Relaxed surfaces of AlMg2B4O (R-3m)

Miller indices refer to the conventional cell with roughly a = 3.0 Å, c = 54.8 Å. A slab's termination, or an adsorbate's site, needn't be the most stable one. Unless it was free, the lattice is the bulk crystal's, which may come from another functional.

A (0001) slab (4 Al, 16 B, 8 Mg and 4 O atoms), relaxed in r2SCAN with the first 18 atoms held:
32
Lattice="3.0379 0 0 0 5.2618 0 0 0 33.0704" pbc="T T F"
Mg 0 1.754 12.627
Mg 1.519 4.385 12.627
B 0 0 14.195
B 1.519 0.877 14.16
B 1.519 2.631 14.195
B 0 3.508 14.16
Mg 0 1.754 15.915
Mg 1.519 4.385 15.915
B 0 0 17.69
B 1.519 0.877 17.7
B 1.519 2.631 17.69
B 0 3.508 17.7
Al 0 1.754 19.268
Al 1.519 4.385 19.268
B 0 0 20.837
B 1.519 0.877 20.847
B 1.519 2.631 20.837
B 0 3.508 20.847
Mg 0 1.561 7.105
O 0 1.727 9.179
O 1.519 4.374 9.281
Al 1.519 0.846 10.036
Al 0 3.5 9.95
O 1.519 2.57 11.131
O 0 0.029 11.172
Mg 0 1.755 22.666
Mg 1.519 4.386 22.675
B 1.519 0.831 24.403
B 1.519 2.682 24.397
B 0 3.515 24.381
B 0 5.258 24.393
Mg 0 1.761 25.982

A (0001) slab (2 Al, 8 B, 4 Mg and 2 O atoms), relaxed in r2SCAN with the first 7 atoms held:
16
Lattice="3.0379 0 0 -1.5189 2.6309 0 0 0 31.2957" pbc="T T F"
O 0 1.754 12.209
Al 1.519 0.877 13.182
O 0 0 14.155
Mg 0 1.754 15.915
B 1.519 0.877 17.449
B 0 0 17.483
Mg 0 1.754 19.204
Mg 0 0 7.123
B 0 1.754 8.826
B 1.519 0.877 8.872
Mg 0 0 10.408
B 0 0 20.968
B 1.519 0.877 20.978
Al 0 1.754 22.604
B 0 0 24.079
B 1.519 0.877 24.086
